Relaxed structures from a DFT study of interstitial H in amorphous In-Ga-Zn oxide (In:Ga:Zn = 4:1:1)

They can include metastable forms and reference structures, such as a clean host or a free molecule. Learned potentials proposed many of the starting structures, and made any amorphous part.

A periodic cell (Ga12HIn48O102Zn12, charge +1), relaxed in r2SCAN:
175
Lattice="13.0452 0 0 0 13.0452 0 0 0 13.0452" pbc="T T T"
O 3.245 8.408 0.119
O 9.895 5.428 0.346
O 9.602 2.451 0.392
O 5.4 6.016 0.448
Ga 2.626 12.63 0.387
O 7.632 8.019 0.481
O 0.822 9.676 0.546
In 12.647 11.523 0.501
O 12.398 4.285 0.642
O 0.319 6.859 0.592
O 7.029 3.43 0.651
O 6.048 9.985 0.742
O 8.545 11.155 0.714
In 6.576 12.125 0.713
O 2.576 1.384 0.917
O 10.86 8.194 1.029
Zn 10.633 0.976 1.307
In 4.081 10.078 1.27
O 2.241 4.295 1.408
O 12.622 1.635 1.467
In 4.32 4.454 1.483
In 8.793 4.14 1.631
In 11.514 6.181 1.562
O 4.511 12.217 1.555
O 7.499 0.79 1.683
In 1.643 8.03 1.826
Zn 6.489 6.856 1.855
In 8.007 9.595 1.966
O 1.622 12.101 1.955
Ga 12.379 3.33 2.28
O 11.952 11.05 2.421
Ga 6.475 2.137 2.478
O 4.748 2.726 2.599
In 1.347 1.05 2.693
O 10.614 3.662 2.726
O 7.909 5.729 2.699
O 2.543 6.503 2.86
O 2.981 9.461 2.89
O 12.89 5.267 3.041
In 11.334 9.03 2.964
Zn 1.048 10.611 3.019
Ga 1.648 4.824 3.094
O 7.044 11.225 3.137
O 10.116 0.673 3.15
O 5.231 5.519 3.194
O 6.903 8.256 3.205
O 7.719 3.252 3.389
O 10.735 6.871 3.432
O 0.317 8.749 3.357
O 0.716 2.925 3.521
In 4.488 12.775 3.498
O 9.344 9.26 3.592
In 8.2 12.906 3.65
O 6.165 0.849 3.98
Ga 6.687 4.765 4.125
In 8.717 7.113 4.079
In 11.389 12.191 4.091
O 0.073 0.254 4.276
O 2.945 0.883 4.296
In 9.699 2.811 4.374
In 3.825 6.462 4.493
In 6.186 9.747 4.487
Zn 3.876 2.866 4.569
O 2.709 4.509 4.594
O 4.48 11.053 4.666
In 11.888 5.712 4.817
Ga 3.194 9.566 4.881
O 11.596 10.175 5.048
O 1.607 10.751 4.982
O 4.724 8.291 5.106
O 9.533 11.992 5.185
Zn 12.983 2.366 5.269
O 5.71 3.561 5.329
O 7.225 6.084 5.32
O 8.425 1.421 5.357
O 10.159 4.663 5.407
O 2.212 8.057 5.612
In 1.575 12.754 5.631
In 0.311 9.085 5.655
In 9.594 9.906 5.688
O 11.099 2.091 5.798
In 6.449 1.594 5.952
O 12.188 7.398 5.967
O 13.026 4.346 6.138
O 9.181 7.811 6.082
O 7.476 10.077 6.1
Zn 4.41 11.732 6.634
O 6.032 12.651 6.608
In 9.85 0.585 6.67
O 0.867 1.396 6.69
O 3.462 2.873 6.688
In 2.018 4.459 6.711
O 3.849 5.763 6.719
O 3.683 9.953 6.924
In 7.415 7.114 7.104
In 10.967 3.839 7.182
In 3.728 7.829 7.258
Ga 7.312 11.504 7.25
O 11.658 12.771 7.25
In 5.2 4.184 7.406
O 2.793 12.558 7.387
In 10.797 7.499 7.468
H 8.322 2.736 7.626
Zn 2.672 1.522 7.774
O 6.612 2.571 7.763
O 0.234 10.162 7.775
O 8.566 12.661 7.928
O 9.206 2.841 8.043
O 10.237 9.543 7.978
Ga 12.727 1.025 8.164
O 10.19 5.597 8.219
O 5.645 7.828 8.236
O 6.891 5.387 8.371
In 2.45 10.569 8.457
O 12.062 2.718 8.552
In 11.494 11.228 8.667
O 12.473 7.19 8.81
O 2.361 8.144 8.823
O 1.891 4.621 8.893
O 7.264 10.527 8.882
O 8.195 7.757 8.995
O 1.365 1.461 9.228
Zn 0.293 8.906 9.202
O 4.504 3.095 9.26
Zn 5.588 9.521 9.272
In 8.48 4.372 9.428
Ga 8.83 9.476 9.433
Ga 6.055 2.114 9.485
O 4.217 10.756 9.644
O 6.08 0.323 9.657
In 1.376 6.51 9.789
Ga 6.568 6.823 9.804
O 12.294 12.912 9.776
In 0.384 3.259 10.036
In 11.25 5.956 10.042
O 9.767 11.139 10.002
In 7.934 12.399 9.976
O 1.417 10.904 10.216
O 10.169 4.268 10.591
O 5.136 5.733 10.569
In 1.344 12.94 10.563
O 7.186 3.046 10.694
In 3.437 4.149 10.652
O 12.995 5.193 10.886
O 0.758 8.261 10.989
O 5.844 8.346 11.008
In 4.845 12.234 10.989
O 7.784 5.921 11.078
Zn 11.064 0.631 11.213
O 9.02 0.545 11.267
O 10.805 7.463 11.306
O 3.267 0.462 11.432
O 8.612 9.236 11.362
O 12.228 2.185 11.539
O 2.612 5.971 11.49
O 6.686 11.286 11.572
O 1.738 3.242 11.685
In 2.037 9.689 11.837
In 6.36 4.61 12.032
In 4.353 7.104 12.009
O 11.759 10.35 11.991
Ga 6.902 9.421 12.162
In 9.829 11.025 12.156
In 10.92 3.639 12.352
In 9.083 7.172 12.35
O 5.87 0.732 12.529
In 7.789 1.732 12.509
O 4.493 3.615 12.461
In 12.28 8.414 12.491
O 3.377 11.116 12.585
O 0.886 12.841 12.554
Zn 4.144 1.748 12.738
In 1.146 5.061 12.789
Zn 0.748 1.857 12.865
O 10.977 12.723 12.967

A periodic cell (Ga12HIn48O102Zn12, charge +1), relaxed in HSE06:
175
Lattice="13.0452 0 0 0 13.0452 0 0 0 13.0452" pbc="T T T"
O 3.251 8.412 0.111
O 9.601 2.454 0.38
O 9.895 5.429 0.377
Ga 2.599 12.628 0.366
O 5.396 6.015 0.459
O 7.654 8.029 0.483
O 0.82 9.667 0.545
In 12.638 11.513 0.489
O 7.054 3.45 0.626
O 12.396 4.282 0.646
O 0.332 6.847 0.601
O 6.045 9.986 0.736
O 8.522 11.133 0.684
In 6.572 12.127 0.698
O 2.564 1.371 0.915
O 10.9 8.172 1.045
Zn 10.625 0.972 1.291
In 4.083 10.086 1.258
O 2.258 4.331 1.413
O 12.616 1.635 1.461
In 4.332 4.449 1.484
In 8.791 4.134 1.639
In 11.523 6.176 1.571
O 4.53 12.205 1.569
O 7.485 0.783 1.698
In 1.645 8.032 1.826
Zn 6.508 6.857 1.855
O 1.597 12.105 1.931
In 8.001 9.6 1.969
Ga 12.368 3.32 2.284
O 11.946 11.025 2.398
Ga 6.477 2.118 2.515
O 4.762 2.732 2.593
In 1.329 1.037 2.687
O 10.598 3.617 2.733
O 7.908 5.721 2.714
O 2.511 6.523 2.895
O 2.982 9.471 2.872
In 11.342 9.014 2.957
Zn 1.057 10.607 3.005
O 10.113 0.615 3.126
Ga 1.642 4.834 3.095
O 12.876 5.244 3.054
O 5.218 5.514 3.209
O 6.915 8.262 3.211
O 7.068 11.209 3.153
O 7.714 3.255 3.397
O 10.734 6.851 3.442
O 0.318 8.746 3.351
O 0.7 2.903 3.519
In 4.484 12.765 3.5
O 9.356 9.24 3.573
In 8.206 12.893 3.634
O 6.153 0.836 3.996
In 11.387 12.163 4.05
Ga 6.68 4.77 4.132
In 8.721 7.109 4.081
O 0.064 0.216 4.261
O 2.933 0.856 4.279
In 9.689 2.829 4.399
In 3.816 6.464 4.492
In 6.188 9.74 4.49
Zn 3.873 2.881 4.572
O 2.696 4.512 4.593
O 4.49 11.045 4.661
In 11.893 5.711 4.831
Ga 3.194 9.564 4.873
O 11.592 10.157 5.037
O 1.607 10.744 4.972
O 4.713 8.293 5.084
O 9.549 11.972 5.165
O 8.43 1.405 5.336
Zn 12.974 2.382 5.287
O 5.71 3.548 5.337
O 7.244 6.08 5.328
O 10.182 4.654 5.423
O 2.211 8.069 5.619
In 0.313 9.081 5.633
In 1.561 12.742 5.61
In 9.591 9.891 5.659
O 11.077 2.092 5.814
In 6.467 1.584 5.957
O 12.197 7.397 5.969
O 13.039 4.35 6.143
O 9.181 7.815 6.087
O 7.487 10.1 6.081
In 9.859 0.539 6.621
Zn 4.409 11.728 6.627
O 6.03 12.655 6.625
O 0.841 1.36 6.685
O 3.439 2.886 6.699
In 2.02 4.475 6.718
O 3.847 5.768 6.712
O 3.678 9.947 6.923
In 7.426 7.095 7.117
In 10.95 3.84 7.205
Ga 7.32 11.512 7.245
In 3.723 7.832 7.255
O 11.64 12.77 7.274
In 5.192 4.178 7.402
O 2.78 12.55 7.355
In 10.816 7.511 7.466
Zn 2.635 1.507 7.745
H 8.306 2.777 7.661
O 6.603 2.574 7.75
O 0.235 10.177 7.79
O 8.567 12.68 7.912
O 10.245 9.534 7.997
O 9.178 2.922 8.079
Ga 12.713 1.022 8.174
O 10.222 5.622 8.227
O 5.638 7.832 8.225
O 6.886 5.395 8.384
In 2.462 10.585 8.447
O 12.073 2.726 8.55
In 11.494 11.224 8.665
O 12.483 7.196 8.817
O 2.364 8.126 8.821
O 1.891 4.631 8.895
O 7.279 10.543 8.874
O 8.17 7.769 8.995
O 1.356 1.454 9.231
Zn 0.329 8.894 9.189
O 4.53 3.14 9.27
Zn 5.6 9.528 9.271
Ga 8.827 9.483 9.429
Ga 6.071 2.143 9.482
In 8.479 4.415 9.463
O 4.247 10.804 9.593
O 6.102 0.356 9.678
In 1.386 6.508 9.802
Ga 6.555 6.838 9.807
O 12.302 12.9 9.774
In 0.388 3.261 10.036
In 11.272 5.973 10.046
O 9.769 11.151 10.004
In 7.945 12.415 9.965
O 1.464 10.905 10.217
O 10.167 4.32 10.62
O 5.139 5.75 10.592
In 1.345 12.931 10.555
O 7.188 3.071 10.697
In 3.439 4.154 10.663
O 13.007 5.193 10.88
O 0.767 8.263 10.996
O 5.838 8.355 11.015
In 4.855 12.25 10.966
O 7.773 5.935 11.088
Zn 11.059 0.632 11.21
O 9.005 0.57 11.253
O 10.809 7.439 11.34
O 3.268 0.44 11.44
O 8.613 9.239 11.352
O 12.215 2.202 11.531
O 2.618 5.965 11.496
O 6.674 11.292 11.561
O 1.736 3.25 11.68
In 2.028 9.688 11.85
In 6.354 4.618 12.034
In 4.356 7.104 12.024
O 11.745 10.324 12.017
Ga 6.909 9.433 12.16
In 9.828 11.008 12.151
In 10.916 3.647 12.358
In 9.081 7.156 12.354
O 5.885 0.737 12.537
In 7.785 1.749 12.499
O 4.496 3.613 12.464
In 12.29 8.398 12.498
O 0.867 12.836 12.534
O 3.359 11.112 12.596
Zn 4.147 1.74 12.748
In 1.147 5.057 12.79
Zn 0.73 1.854 12.858
O 10.968 12.705 12.953

A periodic cell (Ga12HIn48O102Zn12, charge +1), relaxed in r2SCAN:
175
Lattice="13.0452 0 0 0 13.0452 0 0 0 13.0452" pbc="T T T"
O 3.238 8.403 0.117
O 9.886 5.419 0.324
O 9.6 2.445 0.392
O 5.388 6.018 0.444
Ga 2.615 12.628 0.383
O 7.624 8.027 0.487
O 0.813 9.664 0.546
In 12.644 11.516 0.511
O 7.033 3.442 0.632
O 12.381 4.276 0.623
O 0.309 6.854 0.588
O 6.037 9.991 0.746
O 8.536 11.156 0.716
In 6.568 12.131 0.723
O 2.574 1.381 0.915
O 10.851 8.195 1.021
Zn 10.625 0.968 1.305
In 4.07 10.078 1.276
O 2.244 4.302 1.402
O 12.616 1.627 1.465
In 4.326 4.445 1.477
In 11.5 6.176 1.548
In 8.784 4.141 1.624
O 4.505 12.217 1.572
O 7.487 0.791 1.705
Zn 6.481 6.857 1.85
In 1.63 8.029 1.829
O 1.597 12.095 1.942
In 7.992 9.603 1.973
Ga 12.374 3.328 2.264
O 11.936 11.064 2.432
Ga 6.474 2.126 2.524
O 4.75 2.724 2.609
In 1.355 1.046 2.687
O 10.614 3.678 2.712
O 7.907 5.737 2.692
O 2.529 6.508 2.872
O 2.975 9.461 2.899
O 12.889 5.266 3.025
In 11.324 9.042 2.953
Zn 1.044 10.615 3.031
Ga 1.649 4.819 3.091
O 10.115 0.68 3.152
O 5.229 5.515 3.193
O 6.891 8.26 3.205
O 7.03 11.234 3.152
O 7.722 3.263 3.389
O 10.729 6.881 3.417
O 0.306 8.755 3.36
O 0.719 2.927 3.503
In 4.523 12.774 3.519
O 9.336 9.268 3.592
In 8.201 12.909 3.675
O 6.176 0.866 4.033
Ga 6.688 4.77 4.13
In 8.713 7.121 4.072
In 11.385 12.208 4.115
O 0.084 0.259 4.283
O 2.952 0.873 4.288
In 9.713 2.814 4.358
In 3.824 6.46 4.491
In 6.178 9.743 4.496
Zn 3.894 2.862 4.574
O 2.713 4.503 4.591
O 4.479 11.052 4.686
In 11.891 5.735 4.793
Ga 3.188 9.568 4.891
O 1.605 10.755 4.991
O 4.716 8.286 5.116
O 11.59 10.185 5.054
Zn 12.998 2.327 5.236
O 9.528 12.01 5.204
O 5.725 3.565 5.344
O 7.225 6.096 5.315
O 8.444 1.441 5.356
O 10.17 4.668 5.393
O 2.201 8.065 5.621
In 1.604 12.76 5.631
In 0.298 9.089 5.662
In 9.588 9.921 5.69
O 11.122 2.101 5.774
In 6.507 1.635 6.024
O 12.174 7.4 5.974
O 13.035 4.36 6.12
O 9.172 7.822 6.075
O 7.465 10.075 6.108
O 6.041 12.673 6.633
In 9.831 0.65 6.718
O 0.889 1.403 6.688
O 3.47 2.87 6.682
In 2.022 4.45 6.707
O 3.842 5.76 6.723
Zn 4.424 11.735 6.655
O 3.687 9.953 6.938
In 11.062 3.86 7.128
In 7.397 7.139 7.094
O 11.646 12.794 7.25
In 3.716 7.824 7.266
Ga 7.312 11.504 7.259
In 5.188 4.185 7.414
O 2.803 12.558 7.401
In 10.767 7.487 7.467
Zn 2.704 1.526 7.799
O 6.632 2.636 7.828
O 0.219 10.159 7.779
O 8.583 12.632 7.942
O 10.227 9.549 7.977
Ga 12.759 1.01 8.156
O 9.452 2.634 8.17
O 10.165 5.546 8.178
O 5.639 7.823 8.241
O 6.883 5.397 8.357
In 2.436 10.556 8.46
O 12.089 2.706 8.552
In 11.472 11.238 8.655
O 12.417 7.173 8.823
O 2.327 8.125 8.812
H 10.093 2.427 8.874
O 1.87 4.615 8.889
O 7.253 10.522 8.889
O 8.202 7.757 8.981
O 1.375 1.445 9.231
Zn 0.258 8.89 9.192
O 4.44 3.045 9.26
In 8.406 4.238 9.288
Zn 5.581 9.514 9.278
Ga 8.822 9.479 9.432
Ga 6.011 2.093 9.492
O 6.061 0.301 9.654
O 4.196 10.729 9.666
In 1.33 6.496 9.786
Ga 6.581 6.815 9.808
O 12.293 12.907 9.772
In 0.397 3.247 10.042
In 11.172 5.907 10.029
O 9.759 11.137 10.019
In 7.929 12.4 9.987
O 1.407 10.894 10.22
O 10.079 4.196 10.54
O 5.122 5.725 10.555
In 1.343 12.925 10.566
O 7.15 3.038 10.681
In 3.432 4.15 10.658
O 12.941 5.17 10.877
O 0.74 8.254 10.979
O 5.837 8.34 11.011
In 4.836 12.215 10.996
O 7.766 5.933 11.081
O 9.021 0.605 11.219
Zn 11.068 0.607 11.227
O 10.79 7.425 11.304
O 3.264 0.449 11.444
O 8.602 9.225 11.362
O 12.211 2.182 11.53
O 2.587 5.967 11.479
O 6.684 11.283 11.577
O 1.731 3.24 11.694
In 2.027 9.677 11.836
In 6.364 4.618 12.021
In 4.338 7.097 11.999
O 11.76 10.338 11.996
Ga 6.891 9.417 12.168
In 9.827 10.987 12.169
In 10.892 3.639 12.321
In 9.057 7.165 12.341
O 5.875 0.729 12.528
In 7.784 1.743 12.505
O 4.495 3.61 12.459
In 12.267 8.395 12.478
O 3.365 11.11 12.593
O 0.87 12.842 12.552
Zn 4.146 1.743 12.74
In 1.13 5.057 12.788
Zn 0.731 1.854 12.864
O 10.959 12.706 12.967

A periodic cell (Ga12HIn48O102Zn12, charge +1), relaxed in HSE06:
175
Lattice="13.0452 0 0 0 13.0452 0 0 0 13.0452" pbc="T T T"
O 3.246 8.407 0.11
O 9.598 2.446 0.381
O 9.887 5.421 0.356
Ga 2.591 12.628 0.362
O 5.388 6.017 0.453
O 7.647 8.035 0.485
O 0.812 9.658 0.548
In 12.635 11.506 0.499
O 7.063 3.467 0.597
O 12.38 4.276 0.63
O 0.322 6.843 0.597
O 6.038 9.991 0.741
O 8.517 11.133 0.687
In 6.569 12.133 0.714
O 2.563 1.369 0.915
O 10.893 8.177 1.039
Zn 10.617 0.964 1.293
In 4.075 10.085 1.264
O 2.261 4.338 1.407
O 12.611 1.629 1.461
In 4.338 4.444 1.477
In 8.781 4.136 1.63
In 11.508 6.174 1.556
O 4.528 12.205 1.584
O 7.475 0.783 1.727
Zn 6.501 6.859 1.85
In 1.632 8.031 1.829
O 1.581 12.101 1.923
In 7.991 9.606 1.974
Ga 12.363 3.32 2.27
O 11.941 11.04 2.414
Ga 6.471 2.103 2.565
O 4.763 2.731 2.6
In 1.335 1.035 2.681
O 10.594 3.629 2.72
O 7.905 5.728 2.707
O 2.496 6.526 2.904
In 11.334 9.026 2.95
O 2.975 9.472 2.878
O 12.872 5.244 3.038
Zn 1.053 10.608 3.012
O 10.113 0.62 3.132
Ga 1.64 4.829 3.091
O 5.214 5.515 3.206
O 6.906 8.265 3.211
O 7.059 11.216 3.165
O 7.713 3.266 3.395
O 10.726 6.861 3.427
O 0.306 8.749 3.355
O 0.704 2.907 3.501
In 4.505 12.762 3.518
O 9.351 9.251 3.575
In 8.207 12.894 3.663
O 6.153 0.849 4.047
Ga 6.678 4.778 4.134
In 8.716 7.118 4.074
In 11.383 12.179 4.078
O 0.069 0.233 4.273
O 2.934 0.849 4.274
In 9.695 2.834 4.385
In 3.811 6.462 4.49
In 6.182 9.738 4.497
Zn 3.887 2.883 4.576
O 2.693 4.51 4.593
O 4.488 11.043 4.679
In 11.89 5.73 4.805
Ga 3.188 9.564 4.881
O 11.588 10.168 5.046
O 1.604 10.747 4.977
O 4.705 8.288 5.09
Zn 12.983 2.326 5.248
O 9.544 11.993 5.194
O 8.44 1.421 5.331
O 5.717 3.557 5.342
O 7.242 6.093 5.322
O 10.186 4.66 5.41
O 2.2 8.074 5.625
In 0.302 9.083 5.638
In 1.585 12.744 5.61
In 9.587 9.907 5.663
O 11.095 2.101 5.787
In 6.511 1.618 6.019
O 12.187 7.396 5.973
O 13.034 4.354 6.132
O 9.176 7.824 6.081
O 7.48 10.096 6.089
Zn 4.421 11.728 6.649
O 6.039 12.667 6.643
In 9.834 0.609 6.671
O 0.857 1.361 6.687
O 3.436 2.883 6.692
In 2.015 4.467 6.715
O 3.837 5.764 6.717
O 3.679 9.943 6.933
In 7.413 7.113 7.107
In 11.051 3.861 7.15
In 3.712 7.826 7.261
Ga 7.321 11.511 7.253
O 11.62 12.794 7.279
In 5.173 4.175 7.408
O 2.787 12.546 7.367
In 10.791 7.5 7.463
Zn 2.657 1.507 7.762
O 6.586 2.621 7.797
O 0.222 10.175 7.793
O 8.575 12.659 7.93
O 10.236 9.539 7.997
Ga 12.74 1.004 8.173
O 9.422 2.721 8.188
O 10.201 5.579 8.19
O 5.634 7.823 8.226
O 6.888 5.395 8.368
In 2.451 10.57 8.452
O 12.088 2.706 8.559
In 11.473 11.232 8.654
O 12.434 7.182 8.828
O 2.335 8.112 8.811
H 10.039 2.457 8.888
O 1.862 4.625 8.888
O 7.269 10.537 8.881
O 8.177 7.769 8.983
O 1.367 1.44 9.238
Zn 0.298 8.881 9.182
O 4.47 3.105 9.277
In 8.425 4.302 9.337
Zn 5.595 9.518 9.275
Ga 8.821 9.485 9.428
Ga 6.026 2.124 9.485
O 4.234 10.783 9.606
O 6.082 0.338 9.682
In 1.348 6.495 9.799
Ga 6.57 6.829 9.809
O 12.305 12.889 9.774
In 0.398 3.251 10.042
In 11.208 5.93 10.034
O 9.761 11.149 10.019
In 7.937 12.415 9.978
O 1.46 10.894 10.224
O 10.096 4.253 10.572
O 5.127 5.745 10.578
In 1.347 12.917 10.559
O 7.162 3.065 10.673
In 3.433 4.155 10.675
O 12.963 5.176 10.873
O 0.753 8.256 10.989
O 5.835 8.351 11.017
In 4.847 12.229 10.975
O 7.762 5.941 11.082
O 9.01 0.624 11.208
Zn 11.067 0.607 11.226
O 10.796 7.405 11.338
O 8.607 9.229 11.352
O 3.268 0.428 11.457
O 12.2 2.198 11.526
O 2.598 5.963 11.488
O 6.675 11.291 11.567
O 1.727 3.249 11.69
In 2.019 9.675 11.854
In 6.359 4.625 12.017
In 4.346 7.099 12.014
O 11.748 10.314 12.019
Ga 6.901 9.43 12.166
In 9.827 10.973 12.16
In 10.891 3.646 12.334
In 9.055 7.148 12.341
O 5.894 0.736 12.543
In 7.782 1.762 12.489
O 4.499 3.609 12.464
In 12.277 8.381 12.486
O 0.854 12.836 12.534
O 3.35 11.105 12.604
Zn 4.154 1.735 12.755
In 1.132 5.055 12.79
Zn 0.716 1.851 12.858
O 10.952 12.688 12.957

A periodic cell (Ga12HIn48O102Zn12, charge +1), relaxed in r2SCAN:
175
Lattice="13.0452 0 0 0 13.0452 0 0 0 13.0452" pbc="T T T"
O 3.289 8.429 0.097
O 9.9 5.427 0.325
O 9.61 2.448 0.376
O 5.41 6 0.429
O 7.658 8.011 0.497
O 0.872 9.707 0.463
In 12.633 11.491 0.452
Ga 2.57 12.651 0.45
O 7.038 3.442 0.627
O 12.405 4.301 0.614
O 0.35 6.873 0.58
O 6.071 9.977 0.73
O 8.559 11.166 0.75
In 6.59 12.126 0.742
O 2.585 1.409 0.912
O 10.921 8.228 1.016
Zn 10.651 0.983 1.301
In 4.111 10.096 1.254
O 2.289 4.405 1.412
In 4.372 4.395 1.443
O 12.63 1.658 1.474
In 11.522 6.207 1.528
In 8.799 4.136 1.614
O 4.573 12.2 1.642
O 7.507 0.789 1.704
Zn 6.519 6.841 1.826
In 1.646 8.062 1.799
In 7.99 9.597 1.978
O 1.641 12.14 2.015
Ga 12.399 3.365 2.267
O 11.963 11.093 2.414
Ga 6.482 2.105 2.532
O 4.763 2.705 2.616
In 1.369 1.084 2.712
O 10.627 3.676 2.699
O 7.936 5.729 2.698
O 2.988 9.467 2.833
O 12.9 5.28 3.017
O 2.49 6.601 3.014
In 11.34 9.056 2.956
Zn 0.961 10.669 3.023
O 10.117 0.691 3.146
Ga 1.675 4.879 3.105
O 5.276 5.481 3.156
O 6.885 8.249 3.21
O 7.021 11.219 3.188
O 0.332 8.794 3.348
O 7.74 3.248 3.378
O 10.745 6.897 3.404
O 0.742 2.956 3.51
O 9.345 9.271 3.591
In 4.543 12.733 3.583
In 8.209 12.901 3.684
O 6.193 0.857 4.037
Ga 6.731 4.751 4.121
In 8.729 7.124 4.069
In 11.389 12.241 4.107
O 0.086 0.294 4.299
O 2.984 0.875 4.319
In 9.739 2.809 4.347
In 3.936 6.38 4.492
In 6.182 9.716 4.527
Zn 3.91 2.835 4.576
O 2.752 4.484 4.582
Ga 3.138 9.54 4.71
In 11.908 5.769 4.789
O 4.439 10.989 4.761
O 11.592 10.222 5.033
O 1.619 10.808 4.958
O 4.667 8.285 5.11
Zn 13.01 2.339 5.239
O 9.534 12.023 5.205
O 5.747 3.567 5.348
O 7.211 6.104 5.302
O 8.461 1.455 5.357
O 10.188 4.68 5.37
In 1.612 12.777 5.647
In 0.279 9.18 5.72
In 9.594 9.933 5.691
O 11.134 2.109 5.779
O 2.207 8.311 5.778
In 6.524 1.633 6.025
O 12.189 7.443 5.963
O 0.012 4.382 6.109
O 9.188 7.818 6.065
O 7.479 10.068 6.114
O 6.044 12.672 6.584
In 9.823 0.66 6.736
O 0.909 1.416 6.697
O 3.486 2.862 6.689
In 2.043 4.447 6.7
O 3.861 5.775 6.698
Zn 4.42 11.733 6.669
In 11.074 3.878 7.111
In 7.449 7.088 7.109
In 3.778 7.858 7.244
Ga 7.284 11.494 7.26
O 11.642 12.81 7.257
In 5.209 4.174 7.422
O 4.181 9.979 7.447
O 2.795 12.502 7.437
In 10.78 7.509 7.464
Zn 2.719 1.529 7.83
O 6.627 2.596 7.847
O 0.218 10.183 7.779
O 10.223 9.582 7.947
O 8.551 12.632 7.941
Ga 12.757 1.027 8.158
O 9.471 2.618 8.168
O 10.195 5.555 8.159
O 5.693 7.737 8.255
O 6.921 5.348 8.351
O 12.097 2.73 8.543
In 2.486 10.502 8.536
In 11.464 11.258 8.672
O 12.417 7.214 8.829
O 2.345 8.14 8.77
H 10.141 2.433 8.854
O 1.887 4.633 8.877
O 7.183 10.51 8.889
O 8.266 7.74 8.977
O 1.363 1.462 9.231
Zn 0.243 8.93 9.212
Zn 5.451 9.53 9.188
O 4.425 3.021 9.253
In 8.41 4.191 9.304
Ga 8.792 9.485 9.415
Ga 5.978 2.043 9.498
O 5.992 0.239 9.642
In 1.349 6.525 9.763
Ga 6.594 6.811 9.803
O 12.268 12.938 9.78
In 0.401 3.267 10.04
In 11.18 5.917 10.015
O 9.722 11.134 10.002
In 7.893 12.391 9.984
O 4.006 10.436 10.139
O 1.315 10.924 10.197
O 10.096 4.195 10.53
O 5.138 5.692 10.542
In 3.44 4.158 10.643
In 1.332 12.947 10.573
O 7.139 2.99 10.678
O 12.96 5.193 10.858
O 0.811 8.281 10.964
O 5.877 8.29 11.007
O 7.787 5.909 11.064
In 4.816 12.17 11.067
O 9.001 0.576 11.229
Zn 11.05 0.628 11.229
O 10.836 7.406 11.334
O 3.267 0.481 11.351
O 8.609 9.216 11.356
O 12.211 2.198 11.528
O 2.608 5.981 11.459
O 6.708 11.279 11.587
O 1.736 3.256 11.697
In 2.187 9.716 11.727
O 11.727 10.339 11.949
In 6.377 4.601 12.001
In 4.367 7.091 11.988
Ga 6.893 9.401 12.141
In 9.801 10.999 12.159
In 10.904 3.662 12.324
In 9.072 7.164 12.317
O 4.506 3.587 12.438
O 5.867 0.704 12.532
In 7.782 1.73 12.516
In 12.333 8.425 12.453
O 0.869 12.867 12.572
Zn 4.13 1.72 12.681
O 3.361 11.201 12.67
In 1.154 5.08 12.774
Zn 0.721 1.877 12.865
O 10.96 12.713 12.961
